Relaxed crystal structures

NaBa2BiO (P4/mmm), relaxed in r2SCAN+rVV10:
{"group": "P4/mmm", "cell": {"a": 5.391, "c": 4.972}, "sites": [["Ba", "2f", 0, 0.5, 0], ["Na", "1b", 0, 0, 0.5], ["Bi", "1d", 0.5, 0.5, 0.5], ["O", "1a", 0, 0, 0]]}

BaY2Bi2O (P4/mmm), relaxed in r2SCAN+rVV10:
{"group": "P4/mmm", "cell": {"a": 4.662, "c": 8.048}, "sites": [["Ba", "1b", 0, 0, 0.5], ["Y", "2f", 0, 0.5, 0], ["Bi", "2h", 0.5, 0.5, 0.274], ["O", "1a", 0, 0, 0]]}

LiBa2BiO (P4/mmm), relaxed in r2SCAN+rVV10:
{"group": "P4/mmm", "cell": {"a": 5.433, "c": 4.695}, "sites": [["Ba", "2f", 0, 0.5, 0], ["Li", "1b", 0, 0, 0.5], ["Bi", "1d", 0.5, 0.5, 0.5], ["O", "1a", 0, 0, 0]]}

LiCa2BiO (P4/mmm), relaxed in r2SCAN+rVV10:
{"group": "P4/mmm", "cell": {"a": 4.769, "c": 4.433}, "sites": [["Ca", "2f", 0, 0.5, 0], ["Li", "1b", 0, 0, 0.5], ["Bi", "1d", 0.5, 0.5, 0.5], ["O", "1a", 0, 0, 0]]}

Na4Cd2Bi2O (I4/mmm), relaxed in r2SCAN+rVV10:
{"group": "I4/mmm", "cell": {"a": 4.687, "c": 18.715}, "sites": [["Na", "4c", 0, 0.5, 0], ["Na", "4e", 0, 0, 0.1181], ["Cd", "4d", 0, 0.5, 0.25], ["Bi", "4e", 0, 0, 0.3527], ["O", "2a", 0, 0, 0]]}

Na3AgCd2Bi2O (Immm), relaxed in r2SCAN:
{"group": "Immm", "cell": {"a": 4.714, "b": 4.564, "c": 18.966}, "sites": [["Na", "2b", 0, 0.5, 0.5], ["Ag", "2d", 0.5, 0, 0.5], ["Na", "4i", 0, 0, 0.1176], ["Cd", "4j", 0.5, 0, 0.2506], ["Bi", "4i", 0, 0, 0.354], ["O", "2a", 0, 0, 0]]}

KNa3Cd2Bi2O (Immm), relaxed in r2SCAN+rVV10:
{"group": "Immm", "cell": {"a": 4.705, "b": 5.019, "c": 18.649}, "sites": [["Na", "2b", 0, 0.5, 0.5], ["K", "2d", 0.5, 0, 0.5], ["Na", "4i", 0, 0, 0.1194], ["Cd", "4j", 0.5, 0, 0.2501], ["Bi", "4i", 0, 0, 0.3488], ["O", "2a", 0, 0, 0]]}

Na3LiCd2Bi2O (Immm), relaxed in r2SCAN+rVV10:
{"group": "Immm", "cell": {"a": 4.691, "b": 4.479, "c": 18.889}, "sites": [["Na", "2b", 0, 0.5, 0.5], ["Li", "2d", 0.5, 0, 0.5], ["Na", "4i", 0, 0, 0.1168], ["Cd", "4j", 0.5, 0, 0.2508], ["Bi", "4i", 0, 0, 0.3538], ["O", "2a", 0, 0, 0]]}

Na3CdBiO (Cmcm), relaxed in r2SCAN+rVV10:
{"group": "Cmcm", "cell": {"a": 4.61, "b": 24.235, "c": 4.657}, "sites": [["Na", "4c", 0, 0.146, 0.25], ["Na", "4c", 0, 0.5649, 0.25], ["Na", "4c", 0, 0.9597, 0.25], ["Cd", "4c", 0, 0.7504, 0.25], ["Bi", "4c", 0, 0.3299, 0.25], ["O", "4c", 0, 0.0546, 0.25]]}

Na3HgBiO (Cmcm), relaxed in r2SCAN:
{"group": "Cmcm", "cell": {"a": 4.657, "b": 23.676, "c": 4.804}, "sites": [["Na", "4c", 0, 0.1497, 0.25], ["Na", "4c", 0, 0.5642, 0.25], ["Na", "4c", 0, 0.9586, 0.25], ["Hg", "4c", 0, 0.7494, 0.25], ["Bi", "4c", 0, 0.3314, 0.25], ["O", "4c", 0, 0.0557, 0.25]]}

KNa2CdBiO (Cmcm), relaxed in r2SCAN+rVV10:
{"group": "Cmcm", "cell": {"a": 4.685, "b": 26.778, "c": 4.73}, "sites": [["K", "4c", 0, 0.1453, 0.25], ["Na", "4c", 0, 0.5616, 0.25], ["Na", "4c", 0, 0.9646, 0.25], ["Cd", "4c", 0, 0.7502, 0.25], ["Bi", "4c", 0, 0.3202, 0.25], ["O", "4c", 0, 0.05, 0.25]]}

K3NaCd2Bi2O (Immm), relaxed in r2SCAN:
{"group": "Immm", "cell": {"a": 4.811, "b": 5.171, "c": 20.627}, "sites": [["Na", "2b", 0, 0.5, 0.5], ["K", "2d", 0.5, 0, 0.5], ["K", "4i", 0, 0, 0.1236], ["Cd", "4j", 0.5, 0, 0.2505], ["Bi", "4i", 0, 0, 0.3374], ["O", "2a", 0, 0, 0]]}
